Relaxed point defects in Co2Ge3S3 (R-3)

Each is one defect in a periodic cell, named by the atoms that it adds and removes. Nearby atoms may have rearranged, and its site needn't be the most stable one. Unless it was free, the lattice is the bulk crystal's, which may come from another functional.

Co in place of one Ge atom (Co17Ge23S24, charge +2, atomic moments summing to 1.1 μB), loosely relaxed in r2SCAN:
64
Lattice="-5.6518 -9.7892 0 -11.3036 0 0 0 -6.5261 -9.2514" pbc="T T T"
S -3.708 -9.978 -9.246
S -6.423 -8.016 -9.216
S -12.104 -9.302 -8.363
S -8.509 -5.894 -8.351
S -7.584 -14.258 -8.27
Co -5.671 -13.063 -8.19
Co -11.302 -13.047 -8.194
Co -2.75 -8.199 -8.209
Co -8.433 -8.14 -8.202
Ge -3.738 -11.847 -7.79
Ge -8.371 -10.399 -7.801
Ge -4.728 -7.058 -7.767
Co -1.284 -6.475 -7.732
Ge -10.418 -8.261 -7.066
Ge -15.86 -14.709 -7.028
Ge -12.364 -14.642 -6.888
Ge -9.49 -13.118 -6.779
Ge -12.154 -11.369 -6.847
Ge -6.496 -12.454 -6.101
Ge -2.872 -9.15 -6.082
Ge -7.533 -7.734 -6.108
Co -11.3 -6.546 -5.78
Co -14.13 -11.434 -5.696
Co -8.485 -11.376 -5.701
Co -5.624 -6.494 -5.679
S -14.068 -13.683 -5.541
S -10.461 -10.299 -5.549
S -4.001 -5.116 -5.345
S -4.833 -11.55 -4.66
S -4.517 -8.191 -4.654
S -12.144 -4.771 -4.668
S -7.563 -9.592 -4.644
S -12.439 -8.105 -4.634
S -9.345 -6.725 -4.642
S -8.49 -12.386 -3.698
S -13.241 -10.96 -3.712
S -6.527 -6.047 -3.667
Co -11.319 -9.78 -3.555
Co -5.634 -9.784 -3.557
Co -8.472 -4.934 -3.563
Co -2.845 -4.865 -3.574
Ge -9.391 -8.603 -3.165
Ge -14.044 -7.138 -3.184
Ge -10.476 -3.871 -3.204
Ge -10.273 -11.478 -2.421
Ge -4.813 -4.997 -2.359
Ge -7.549 -3.161 -2.405
Ge -6.667 -11.383 -2.262
Ge -15.037 -9.906 -2.249
Ge -6.49 -8.1 -2.236
Ge -12.128 -9.2 -1.458
Ge -8.553 -5.933 -1.458
Ge -13.188 -4.46 -1.473
Co -14.133 -8.135 -1.078
Co -11.263 -3.27 -1.099
Co -5.643 -3.262 -1.08
Co -8.451 -8.209 -1.033
S -8.417 -10.453 -0.946
S -4.804 -7.057 -0.93
S -9.325 -2.098 -0.941
S -10.465 -8.299 -0.006
S -13.238 -6.336 -0.027
S -10.163 -4.942 -0.02
S -6.777 -4.858 0.001

Co in place of one Ge atom (Co17Ge23S24, charge -2, atomic moments summing to 2.9 μB), loosely relaxed in r2SCAN:
64
Lattice="-5.6518 -9.7892 0 -11.3036 0 0 0 -6.5261 -9.2514" pbc="T T T"
S -3.752 -9.972 -9.204
S -6.462 -8.017 -9.234
S -12.148 -9.295 -8.369
S -14.165 -15.666 -8.335
S -7.599 -14.228 -8.349
Co -5.67 -13.056 -8.185
Co -11.298 -13.044 -8.165
Co -2.818 -8.169 -8.17
Co -8.45 -8.136 -8.176
Ge -3.741 -11.862 -7.808
Ge -8.394 -10.4 -7.799
Ge -4.81 -7.119 -7.781
Ge -10.452 -8.228 -7.05
Ge -15.917 -14.725 -7.03
Ge -1.901 -6.414 -7.033
Ge -12.347 -14.629 -6.869
Ge -9.409 -13.162 -6.866
Ge -12.179 -11.365 -6.871
Ge -6.488 -12.463 -6.104
Ge -2.931 -9.181 -6.091
Ge -7.546 -7.729 -6.087
Co -14.149 -11.437 -5.702
Co -8.486 -11.404 -5.71
Co -11.296 -6.533 -5.731
Co -5.643 -6.53 -5.714
S -10.468 -10.323 -5.559
S -3.705 -5.358 -5.584
S -14.095 -13.688 -5.546
S -4.85 -11.552 -4.653
S -7.588 -9.613 -4.641
S -4.528 -8.209 -4.639
S -12.424 -8.106 -4.616
S -9.37 -6.716 -4.612
S -12.108 -4.765 -4.626
S -13.253 -10.963 -3.716
S -6.469 -5.996 -3.695
S -2.857 -2.649 -3.696
Co -11.316 -9.791 -3.556
Co -8.472 -4.922 -3.553
Co -2.803 -4.866 -3.622
Co -5.662 -9.796 -3.539
Ge -9.407 -8.597 -3.166
Ge -13.986 -7.065 -3.118
Ge -10.496 -3.897 -3.138
Ge -10.265 -11.478 -2.4
Ge -4.711 -4.928 -2.379
Ge -7.555 -3.152 -2.403
Ge -15.063 -9.89 -2.228
Ge -6.505 -8.098 -2.232
Ge -1.047 -1.648 -2.236
Ge -12.147 -9.185 -1.478
Ge -8.568 -5.921 -1.471
Co -2.081 -4.368 -1.301
Co -8.494 -8.177 -1.084
Co -14.14 -8.137 -1.077
Co -5.67 -3.258 -1.09
Co -11.224 -3.236 -1.079
S -8.441 -10.435 -0.926
S -4.81 -7.057 -0.928
S -9.32 -2.071 -0.924
S -13.257 -6.255 -0.054
S -10.501 -8.279 -0.027
S -10.18 -4.938 -0.028
S -6.777 -4.846 -0.001

Co in place of one S atom (Co17Ge24S23, charge +1, atomic moments summing to 2.1 μB), loosely relaxed in r2SCAN:
64
Lattice="-5.6518 -9.7892 0 -11.3036 0 0 0 -6.5261 -9.2514" pbc="T T T"
Co -13.357 -12.915 -9.16
S -3.74 -9.985 -9.216
S -6.456 -8.018 -9.24
S -14.175 -15.623 -8.348
S -7.593 -14.225 -8.342
S -12.133 -9.267 -8.331
Co -11.259 -13.05 -8.205
Co -5.679 -13.028 -8.17
Co -2.808 -8.19 -8.182
Co -8.458 -8.129 -8.192
Ge -8.377 -10.378 -7.792
Ge -4.803 -7.12 -7.792
Ge -3.931 -11.709 -7.646
Ge -15.924 -14.712 -7.011
Ge -10.437 -8.228 -7.026
Ge -1.883 -6.424 -7.038
Ge -12.352 -14.607 -6.884
Ge -9.369 -13.163 -6.863
Ge -12.217 -11.354 -6.933
Ge -6.503 -12.467 -6.071
Ge -2.905 -9.155 -6.069
Ge -7.549 -7.708 -6.102
Co -14.154 -11.416 -5.676
Co -8.486 -11.388 -5.704
Co -11.296 -6.527 -5.724
Co -5.636 -6.511 -5.725
S -10.473 -10.318 -5.57
S -3.694 -5.362 -5.57
S -14.087 -13.677 -5.544
S -4.543 -8.197 -4.652
S -4.851 -11.556 -4.621
S -7.587 -9.598 -4.646
S -12.419 -8.1 -4.619
S -9.366 -6.709 -4.618
S -12.113 -4.771 -4.612
S -13.239 -10.951 -3.709
S -6.483 -5.995 -3.717
S -2.862 -2.635 -3.712
Co -11.312 -9.782 -3.569
Co -8.461 -4.918 -3.561
Co -2.81 -4.888 -3.574
Co -5.659 -9.789 -3.546
Ge -9.393 -8.588 -3.171
Ge -14.039 -7.141 -3.164
Ge -10.463 -3.881 -3.151
Ge -10.255 -11.466 -2.409
Ge -4.79 -4.944 -2.423
Ge -7.535 -3.153 -2.418
Ge -15.058 -9.939 -2.262
Ge -6.494 -8.084 -2.237
Ge -1.047 -1.607 -2.238
Ge -12.134 -9.194 -1.476
Ge -8.548 -5.925 -1.478
Ge -13.171 -4.534 -1.456
Co -14.174 -8.194 -1.114
Co -8.469 -8.179 -1.074
Co -11.267 -3.283 -1.061
Co -5.645 -3.261 -1.094
S -8.428 -10.435 -0.926
S -4.764 -7.007 -0.924
S -9.351 -2.092 -0.933
S -10.462 -8.298 -0.037
S -10.133 -4.943 -0.005
S -6.786 -4.84 -0.008

Co in place of one S atom (Co17Ge24S23, charge +3), relaxed in r2SCAN:
64
Lattice="-5.6518 -9.7892 0 -11.3036 0 0 0 -6.5261 -9.2514" pbc="T T T"
S -10.46 -14.84 -9.202
S -10.196 -11.468 -9.242
S -6.806 -11.428 -9.22
S -3.708 -9.984 -9.23
S -6.451 -8.033 -9.233
Co -7.768 -13.81 -8.376
S -12.138 -9.258 -8.334
S -8.48 -5.891 -8.321
Co -5.657 -13.115 -8.209
Co -8.456 -8.131 -8.197
Co -2.79 -8.14 -8.217
Co -11.318 -13.052 -8.149
Ge -3.716 -11.865 -7.8
Ge -8.41 -10.395 -7.77
Ge -4.798 -7.127 -7.765
Ge -1.934 -6.156 -7.224
Ge -10.447 -8.238 -7.028
Ge -10.195 -4.943 -7.002
Ge -9.441 -13.162 -6.795
Ge -12.166 -11.342 -6.841
Ge -6.678 -4.863 -6.824
Ge -6.556 -12.545 -6.104
Ge -2.899 -9.166 -6.112
Ge -7.533 -7.738 -6.091
Co -14.156 -11.445 -5.685
Co -8.493 -11.385 -5.663
Co -5.618 -6.55 -5.674
Co -11.288 -6.517 -5.695
S -10.464 -10.289 -5.553
S -3.711 -5.349 -5.537
S -8.422 -3.905 -5.508
S -4.853 -11.568 -4.657
S -12.44 -8.113 -4.676
S -7.57 -9.605 -4.626
S -4.51 -8.226 -4.638
S -9.351 -6.722 -4.646
S -12.122 -4.757 -4.632
S -13.264 -10.955 -3.709
S -6.491 -6.053 -3.671
S -2.871 -2.639 -3.701
Co -11.344 -9.788 -3.57
Co -5.645 -9.809 -3.551
Co -2.809 -4.877 -3.563
Co -8.47 -4.957 -3.546
Ge -9.393 -8.613 -3.204
Ge -14.032 -7.15 -3.195
Ge -10.469 -3.838 -3.196
Ge -4.791 -4.984 -2.393
Ge -7.567 -3.158 -2.378
Ge -4.629 -1.708 -2.411
Ge -15.035 -9.915 -2.236
Ge -6.489 -8.117 -2.2
Ge -1.032 -1.614 -2.244
Ge -13.206 -4.469 -1.452
Ge -12.121 -9.225 -1.45
Ge -8.581 -5.945 -1.392
Co -14.117 -8.133 -1.065
Co -11.268 -3.278 -1.067
Co -5.653 -3.291 -1.065
S -8.466 -10.472 -0.987
Co -8.5 -8.265 -1.038
S -4.766 -7.06 -0.94
S -9.337 -2.106 -0.924
S -13.229 -6.344 -0.003

Co in place of one S atom (Co17Ge24S23, charge -1, atomic moments summing to 2.1 μB), relaxed in r2SCAN:
64
Lattice="-5.6518 -9.7892 0 -11.3036 0 0 0 -6.5261 -9.2514" pbc="T T T"
S -10.137 -11.455 -9.245
S -6.765 -11.356 -9.244
S -3.727 -9.979 -9.221
S -6.464 -8.002 -9.247
Co -13.334 -13.077 -9.055
S -14.195 -15.606 -8.388
S -7.587 -14.223 -8.342
S -12.148 -9.262 -8.343
Co -11.234 -13.006 -8.152
Co -5.664 -13.046 -8.184
Co -2.819 -8.166 -8.188
Co -8.467 -8.12 -8.198
Ge -3.707 -11.85 -7.79
Ge -8.373 -10.372 -7.784
Ge -4.814 -7.097 -7.799
Ge -15.93 -14.715 -7.026
Ge -10.448 -8.225 -7.03
Ge -1.891 -6.415 -7.033
Ge -12.337 -14.554 -6.865
Ge -12.244 -11.362 -6.929
Ge -9.371 -13.158 -6.826
Ge -6.483 -12.447 -6.105
Ge -2.948 -9.176 -6.1
Ge -7.552 -7.69 -6.111
Co -14.162 -11.414 -5.664
Co -8.467 -11.379 -5.695
Co -11.298 -6.522 -5.722
Co -5.644 -6.495 -5.729
S -10.469 -10.306 -5.576
S -3.68 -5.361 -5.558
S -14.09 -13.667 -5.53
S -4.564 -8.204 -4.67
S -4.853 -11.553 -4.633
S -7.589 -9.581 -4.649
S -12.432 -8.099 -4.627
S -9.367 -6.7 -4.618
S -12.112 -4.763 -4.608
S -13.247 -10.957 -3.705
S -6.479 -5.982 -3.712
S -2.85 -2.633 -3.701
Co -11.315 -9.775 -3.569
Co -8.465 -4.911 -3.551
Co -2.802 -4.876 -3.562
Co -5.672 -9.792 -3.547
Ge -9.397 -8.585 -3.177
Ge -14.026 -7.114 -3.157
Ge -10.475 -3.878 -3.15
Ge -10.256 -11.458 -2.408
Ge -4.769 -4.933 -2.407
Ge -7.542 -3.149 -2.404
Ge -15.075 -9.943 -2.26
Ge -6.498 -8.083 -2.236
Ge -1.044 -1.629 -2.24
Ge -12.153 -9.151 -1.499
Ge -8.545 -5.911 -1.465
Ge -13.179 -4.707 -1.363
Co -14.201 -8.184 -1.157
Co -8.482 -8.165 -1.081
Co -11.283 -3.308 -1.062
Co -5.648 -3.249 -1.094
S -8.435 -10.423 -0.933
S -4.783 -7.013 -0.942
S -9.369 -2.104 -0.938
S -10.49 -8.268 -0.04

Co in place of one S atom (Co17Ge24S23, charge -3), relaxed in r2SCAN:
64
Lattice="-5.6518 -9.7892 0 -11.3036 0 0 0 -6.5261 -9.2514" pbc="T T T"
S -10.157 -11.476 -9.234
S -6.763 -11.357 -9.243
S -3.749 -9.953 -9.205
S -6.464 -7.988 -9.247
Co -13.39 -13.034 -9.08
S -14.179 -15.572 -8.403
S -12.154 -9.258 -8.354
S -7.571 -14.232 -8.345
Co -5.659 -13.039 -8.18
Co -2.828 -8.153 -8.184
Co -8.462 -8.113 -8.197
Co -11.188 -13.024 -8.104
Ge -14.969 -11.877 -7.833
Ge -8.392 -10.37 -7.789
Ge -4.816 -7.074 -7.804
Ge -15.925 -14.714 -7.038
Ge -12.337 -11.436 -7.041
Ge -10.445 -8.244 -7.022
Ge -1.886 -6.414 -7.033
Ge -12.308 -14.528 -6.853
Ge -9.37 -13.16 -6.817
Ge -6.484 -12.445 -6.112
Ge -2.966 -9.187 -6.108
Ge -7.549 -7.674 -6.117
Co -14.187 -11.418 -5.673
Co -8.464 -11.376 -5.694
Co -11.293 -6.522 -5.726
Co -5.64 -6.495 -5.722
S -10.482 -10.302 -5.597
S -14.092 -13.667 -5.536
S -3.663 -5.366 -5.542
S -7.594 -9.572 -4.654
S -4.568 -8.212 -4.674
S -4.858 -11.559 -4.632
S -12.434 -8.098 -4.629
S -9.364 -6.699 -4.619
S -12.105 -4.767 -4.601
S -13.243 -10.976 -3.72
S -6.472 -5.975 -3.704
S -2.85 -2.632 -3.695
Co -11.313 -9.775 -3.572
Co -5.682 -9.805 -3.553
Co -8.465 -4.908 -3.549
Co -2.788 -4.872 -3.546
Ge -9.396 -8.589 -3.178
Ge -13.981 -7.098 -3.106
Ge -10.479 -3.885 -3.137
Ge -10.262 -11.449 -2.408
Ge -4.744 -4.933 -2.387
Ge -7.541 -3.148 -2.407
Ge -15.082 -9.951 -2.261
Ge -6.483 -8.079 -2.229
Ge -1.041 -1.637 -2.238
Ge -12.166 -9.097 -1.521
Ge -8.553 -5.909 -1.461
Ge -13.17 -4.767 -1.282
Co -14.226 -8.217 -1.173
Co -8.482 -8.164 -1.082
Co -11.281 -3.307 -1.061
Co -5.654 -3.241 -1.094
S -8.436 -10.417 -0.934
S -4.745 -7.002 -0.93
S -9.358 -2.122 -0.937
S -10.499 -8.251 -0.034

Co in place of one S atom (Co17Ge24S23, charge +2, atomic moments summing to 3 μB), loosely relaxed in r2SCAN:
64
Lattice="-5.6518 -9.7892 0 -11.3036 0 0 0 -6.5261 -9.2514" pbc="T T T"
S -3.721 -10.004 -9.227
S -6.451 -8.026 -9.243
Co -13.415 -12.861 -9.145
S -14.18 -15.65 -8.338
S -7.595 -14.222 -8.342
S -12.132 -9.266 -8.336
Co -11.305 -13.053 -8.227
Co -5.683 -13.031 -8.164
Co -2.807 -8.2 -8.19
Co -8.456 -8.129 -8.193
Ge -8.38 -10.383 -7.798
Ge -4.803 -7.128 -7.794
Ge -3.895 -11.742 -7.658
Ge -15.928 -14.719 -7.012
Ge -10.438 -8.238 -7.022
Ge -1.885 -6.426 -7.041
Ge -12.387 -14.627 -6.899
Ge -9.363 -13.172 -6.875
Ge -12.234 -11.346 -6.942
Ge -6.504 -12.468 -6.067
Ge -2.901 -9.156 -6.068
Ge -7.559 -7.71 -6.096
Co -14.151 -11.414 -5.66
Co -8.505 -11.387 -5.699
Co -11.297 -6.533 -5.715
Co -5.63 -6.512 -5.712
S -10.48 -10.31 -5.571
S -3.685 -5.375 -5.591
S -14.093 -13.676 -5.542
S -4.849 -11.552 -4.62
S -7.587 -9.6 -4.641
S -4.536 -8.197 -4.645
S -12.42 -8.105 -4.619
S -9.364 -6.71 -4.62
S -12.109 -4.764 -4.624
S -13.245 -10.941 -3.697
S -6.485 -6.005 -3.708
S -2.847 -2.629 -3.708
Co -11.315 -9.79 -3.566
Co -8.456 -4.916 -3.567
Co -2.809 -4.878 -3.598
Co -5.657 -9.781 -3.545
Ge -9.385 -8.592 -3.173
Ge -14.037 -7.137 -3.178
Ge -10.46 -3.86 -3.164
Ge -10.241 -11.468 -2.402
Ge -4.782 -4.952 -2.422
Ge -7.548 -3.144 -2.405
Ge -15.056 -9.926 -2.255
Ge -6.492 -8.083 -2.234
Ge -1.037 -1.599 -2.231
Ge -12.125 -9.198 -1.465
Ge -8.55 -5.922 -1.477
Ge -13.152 -4.531 -1.477
Co -14.151 -8.163 -1.089
Co -8.47 -8.175 -1.067
Co -11.262 -3.279 -1.065
Co -5.639 -3.271 -1.09
S -8.426 -10.434 -0.925
S -4.754 -6.991 -0.913
S -9.346 -2.087 -0.93
S -10.461 -8.298 -0.031
S -10.146 -4.951 -0.014
S -6.788 -4.842 -0.009

Co in place of one S atom (Co17Ge24S23, charge -2, atomic moments summing to 1.1 μB), loosely relaxed in r2SCAN:
64
Lattice="-5.6518 -9.7892 0 -11.3036 0 0 0 -6.5261 -9.2514" pbc="T T T"
S -10.159 -11.474 -9.247
S -6.767 -11.358 -9.249
S -3.749 -9.95 -9.206
S -6.465 -7.996 -9.245
Co -13.388 -13.017 -9.066
S -14.175 -15.591 -8.39
S -7.574 -14.225 -8.346
S -12.15 -9.265 -8.35
Co -5.655 -13.041 -8.186
Co -2.819 -8.158 -8.181
Co -8.464 -8.122 -8.196
Co -11.23 -13.029 -8.137
Ge -3.698 -11.835 -7.8
Ge -8.388 -10.376 -7.791
Ge -4.811 -7.089 -7.8
Ge -15.921 -14.712 -7.032
Ge -12.283 -11.393 -6.976
Ge -10.446 -8.234 -7.029
Ge -1.885 -6.412 -7.033
Ge -12.327 -14.557 -6.865
Ge -9.377 -13.158 -6.834
Ge -6.482 -12.448 -6.11
Ge -2.949 -9.175 -6.096
Ge -7.551 -7.688 -6.113
Co -14.172 -11.412 -5.666
Co -8.468 -11.382 -5.699
Co -11.291 -6.521 -5.725
Co -5.643 -6.502 -5.726
S -10.473 -10.307 -5.586
S -3.675 -5.362 -5.558
S -14.09 -13.666 -5.534
S -7.593 -9.58 -4.652
S -4.562 -8.209 -4.667
S -4.856 -11.556 -4.631
S -12.427 -8.097 -4.628
S -9.363 -6.698 -4.617
S -12.11 -4.764 -4.607
S -13.243 -10.962 -3.712
S -6.473 -5.98 -3.708
S -2.851 -2.634 -3.7
Co -11.31 -9.776 -3.573
Co -8.465 -4.908 -3.551
Co -2.798 -4.875 -3.561
Co -5.676 -9.8 -3.549
Ge -9.393 -8.587 -3.178
Ge -14 -7.105 -3.129
Ge -10.479 -3.882 -3.144
Ge -10.257 -11.455 -2.408
Ge -4.754 -4.931 -2.397
Ge -7.544 -3.146 -2.406
Ge -15.08 -9.94 -2.253
Ge -6.492 -8.083 -2.236
Ge -1.043 -1.637 -2.241
Ge -12.154 -9.132 -1.507
Ge -8.552 -5.911 -1.465
Ge -13.188 -4.745 -1.305
Co -14.198 -8.2 -1.162
Co -8.48 -8.165 -1.08
Co -11.284 -3.307 -1.064
Co -5.654 -3.243 -1.094
S -8.433 -10.421 -0.932
S -4.755 -7.012 -0.941
S -9.363 -2.116 -0.937
S -10.491 -8.269 -0.035

Ge in place of one Co atom (Co15Ge25S24, charge +1), loosely relaxed in r2SCAN:
64
Lattice="-5.6518 -9.7892 0 -11.3036 0 0 0 -6.5261 -9.2514" pbc="T T T"
S -3.719 -9.966 -9.249
S -6.464 -8.033 -9.249
S -7.621 -14.201 -8.339
S -12.148 -9.291 -8.333
S -8.492 -5.885 -8.336
Co -11.305 -13.051 -8.178
Co -5.652 -13.013 -8.186
Co -8.444 -8.176 -8.189
Co -2.859 -8.18 -8.184
Ge -3.74 -11.823 -7.799
Ge -8.365 -10.424 -7.8
Ge -4.849 -7.122 -7.799
Ge -15.734 -14.551 -7.064
Ge -10.387 -8.451 -7.074
Ge -2.139 -6.352 -7.066
Ge -9.421 -13.134 -6.863
Ge -12.179 -11.382 -6.862
Ge -6.662 -4.854 -6.87
Ge -6.48 -12.425 -6.099
Ge -2.956 -9.194 -6.095
Ge -7.528 -7.752 -6.096
Ge -11.308 -6.523 -5.918
Co -14.143 -11.435 -5.694
Co -8.485 -11.404 -5.697
Co -5.642 -6.528 -5.699
S -14.055 -13.674 -5.545
S -10.47 -10.343 -5.546
S -3.728 -5.332 -5.54
S -4.829 -11.547 -4.642
S -7.589 -9.616 -4.637
S -4.54 -8.197 -4.633
S -12.495 -8.189 -4.534
S -9.273 -6.719 -4.523
S -12.143 -4.676 -4.521
S -13.255 -10.967 -3.699
S -6.482 -6.002 -3.693
S -2.877 -2.624 -3.698
Co -11.323 -9.803 -3.545
Co -5.652 -9.786 -3.539
Co -8.456 -4.911 -3.542
Co -2.818 -4.871 -3.549
Ge -9.404 -8.608 -3.142
Ge -14.056 -7.133 -3.146
Ge -10.451 -3.84 -3.141
Ge -10.264 -11.474 -2.401
Ge -4.795 -4.954 -2.397
Ge -7.541 -3.151 -2.397
Ge -15.058 -9.898 -2.221
Ge -6.509 -8.097 -2.219
Ge -1.038 -1.583 -2.221
Ge -12.15 -9.208 -1.466
Ge -8.557 -5.916 -1.458
Ge -13.204 -4.453 -1.462
Co -8.495 -8.178 -1.069
Co -14.141 -8.132 -1.074
Co -11.281 -3.264 -1.07
Co -5.646 -3.262 -1.091
S -8.444 -10.429 -0.926
S -4.811 -7.04 -0.927
S -9.345 -2.097 -0.922
S -10.501 -8.292 -0.03
S -13.236 -6.335 -0.03
S -10.173 -4.949 -0.018
S -6.768 -4.844 -0.009

Ge in place of one Co atom (Co15Ge25S24, charge +3, atomic moments summing to 1.7 μB), loosely relaxed in r2SCAN:
64
Lattice="-5.6518 -9.7892 0 -11.3036 0 0 0 -6.5261 -9.2514" pbc="T T T"
S -3.728 -9.958 -9.246
S -6.466 -8.044 -9.241
S -7.619 -14.189 -8.332
S -12.159 -9.298 -8.324
S -8.484 -5.893 -8.33
Co -11.306 -13.054 -8.167
Co -5.663 -13.024 -8.172
Co -8.445 -8.153 -8.173
Co -2.839 -8.186 -8.175
Ge -3.738 -11.804 -7.796
Ge -8.357 -10.432 -7.796
Ge -4.859 -7.129 -7.793
Ge -15.696 -14.522 -7.078
Ge -10.379 -8.506 -7.078
Ge -2.178 -6.333 -7.085
Ge -9.425 -13.126 -6.844
Ge -12.186 -11.394 -6.845
Ge -6.65 -4.855 -6.848
Ge -6.48 -12.401 -6.093
Ge -2.976 -9.201 -6.091
Ge -7.503 -7.763 -6.089
Ge -11.311 -6.524 -5.773
Co -14.154 -11.439 -5.682
Co -8.486 -11.392 -5.686
Co -5.626 -6.535 -5.685
S -14.053 -13.669 -5.529
S -10.469 -10.349 -5.529
S -3.73 -5.333 -5.523
S -4.837 -11.549 -4.624
S -7.586 -9.611 -4.62
S -4.534 -8.205 -4.611
S -12.485 -8.188 -4.53
S -9.274 -6.714 -4.524
S -12.147 -4.683 -4.519
S -13.258 -10.968 -3.69
S -6.48 -6.006 -3.684
S -2.875 -2.62 -3.693
Co -11.324 -9.789 -3.541
Co -5.653 -9.789 -3.527
Co -8.463 -4.916 -3.545
Co -2.811 -4.872 -3.546
Ge -9.395 -8.622 -3.126
Ge -14.077 -7.123 -3.124
Ge -10.434 -3.826 -3.116
Ge -4.798 -4.951 -2.392
Ge -7.543 -3.15 -2.389
Ge -4.614 -1.689 -2.392
Ge -15.066 -9.901 -2.206
Ge -6.505 -8.101 -2.207
Ge -1.037 -1.582 -2.208
Ge -12.151 -9.198 -1.453
Ge -13.196 -4.454 -1.45
Ge -8.56 -5.919 -1.449
Co -5.651 -3.264 -1.08
Co -8.49 -8.183 -1.047
Co -14.153 -8.133 -1.05
Co -11.275 -3.259 -1.048
S -8.447 -10.432 -0.923
S -4.817 -7.035 -0.923
S -9.342 -2.094 -0.913
S -10.502 -8.295 -0.015
S -13.239 -6.331 -0.012
S -10.169 -4.952 -0.003
S -6.758 -4.84 0.001

Ge in place of one Co atom (Co15Ge25S24, charge -1), loosely relaxed in r2SCAN:
64
Lattice="-5.6518 -9.7892 0 -11.3036 0 0 0 -6.5261 -9.2514" pbc="T T T"
S -7.785 -14.28 -8.311
S -12.141 -9.245 -8.337
S -8.492 -5.901 -8.315
Co -11.319 -13.051 -8.171
Co -8.457 -8.156 -8.188
Co -2.819 -8.166 -8.188
Ge -5.58 -13.047 -8.099
Ge -14.857 -11.746 -7.837
Ge -8.412 -10.406 -7.8
Ge -4.811 -7.114 -7.792
Ge -10.447 -8.22 -7.041
Ge -1.914 -6.425 -7.015
Ge -12.147 -11.353 -6.851
Ge -10.161 -5.06 -6.925
Ge -9.446 -13.171 -6.844
Ge -6.66 -4.836 -6.832
Ge -2.908 -9.166 -6.086
Ge -7.535 -7.748 -6.108
Ge -6.539 -12.494 -5.931
Co -14.112 -11.413 -5.689
Co -8.511 -11.403 -5.688
Co -11.309 -6.577 -5.697
Co -5.638 -6.542 -5.705
S -10.473 -10.309 -5.55
S -14.026 -13.674 -5.531
S -3.7 -5.362 -5.534
S -4.846 -11.535 -4.645
S -7.599 -9.615 -4.644
S -4.528 -8.222 -4.632
S -12.451 -8.126 -4.609
S -9.373 -6.734 -4.618
S -12.127 -4.809 -4.563
S -13.263 -10.948 -3.702
S -6.523 -6.004 -3.717
S -2.87 -2.627 -3.701
Co -11.333 -9.79 -3.565
Co -8.497 -4.921 -3.573
Co -2.822 -4.871 -3.553
Co -5.664 -9.789 -3.531
Ge -9.423 -8.603 -3.174
Ge -14.06 -7.127 -3.166
Ge -10.468 -3.857 -3.156
Ge -4.803 -4.941 -2.452
Ge -10.271 -11.457 -2.414
Ge -7.573 -3.154 -2.408
Ge -6.538 -8.091 -2.257
Ge -15.056 -9.905 -2.237
Ge -1.038 -1.57 -2.215
Ge -12.162 -9.208 -1.481
Ge -8.633 -5.924 -1.505
Ge -13.175 -4.46 -1.504
S -4.761 -7.038 -1.176
Co -8.533 -8.179 -1.091
Co -14.133 -8.143 -1.093
Co -11.286 -3.253 -1.076
Co -5.662 -3.24 -1.133
S -8.457 -10.417 -0.937
S -9.34 -2.098 -0.928
S -6.927 -4.745 -0.16
S -13.216 -6.332 -0.052
S -10.529 -8.292 -0.036
S -10.199 -4.944 -0.008
S -3.698 -3.42 -0.018
S -6.462 -1.494 -0.01

Ge in place of one Co atom (Co15Ge25S24, charge +2, atomic moments summing to 0.9 μB), loosely relaxed in r2SCAN:
64
Lattice="-5.6518 -9.7892 0 -11.3036 0 0 0 -6.5261 -9.2514" pbc="T T T"
S -3.727 -9.965 -9.24
S -6.471 -8.042 -9.237
S -14.135 -15.661 -8.327
S -7.618 -14.203 -8.328
S -12.166 -9.291 -8.324
Co -11.302 -13.052 -8.167
Co -5.653 -13.01 -8.178
Co -2.852 -8.188 -8.175
Co -8.456 -8.147 -8.167
Ge -3.736 -11.819 -7.788
Ge -8.365 -10.424 -7.795
Ge -4.855 -7.133 -7.788
Ge -15.719 -14.533 -7.056
Ge -10.391 -8.491 -7.07
Ge -2.141 -6.356 -7.074
Ge -6.657 -4.854 -6.855
Ge -9.416 -13.134 -6.85
Ge -12.186 -11.393 -6.844
Ge -6.478 -12.402 -6.102
Ge -2.956 -9.194 -6.078
Ge -7.518 -7.752 -6.08
Ge -11.305 -6.458 -5.848
Co -14.145 -11.436 -5.678
Co -8.485 -11.394 -5.688
Co -5.631 -6.531 -5.687
S -14.051 -13.674 -5.534
S -10.471 -10.344 -5.528
S -3.724 -5.337 -5.525
S -4.834 -11.549 -4.627
S -7.585 -9.615 -4.623
S -4.536 -8.201 -4.616
S -12.484 -8.193 -4.524
S -9.274 -6.737 -4.517
S -12.151 -4.686 -4.519
S -13.258 -10.969 -3.682
S -6.48 -6.006 -3.683
S -2.873 -2.622 -3.693
Co -11.326 -9.806 -3.531
Co -5.652 -9.787 -3.525
Co -8.467 -4.922 -3.539
Co -2.812 -4.873 -3.547
Ge -9.397 -8.623 -3.126
Ge -14.061 -7.133 -3.137
Ge -10.439 -3.832 -3.12
Ge -4.794 -4.956 -2.388
Ge -7.544 -3.157 -2.387
Ge -4.614 -1.692 -2.39
Ge -15.059 -9.894 -2.21
Ge -6.507 -8.097 -2.206
Ge -1.04 -1.58 -2.208
Ge -12.152 -9.203 -1.454
Ge -8.56 -5.921 -1.445
Ge -13.203 -4.452 -1.449
Co -14.142 -8.126 -1.062
Co -11.279 -3.256 -1.05
Co -5.652 -3.268 -1.079
Co -8.494 -8.185 -1.05
S -8.448 -10.435 -0.918
S -4.811 -7.034 -0.92
S -9.345 -2.088 -0.911
S -10.503 -8.296 -0.013
S -13.236 -6.331 -0.016
S -10.172 -4.948 -0.005
S -6.77 -4.846 0
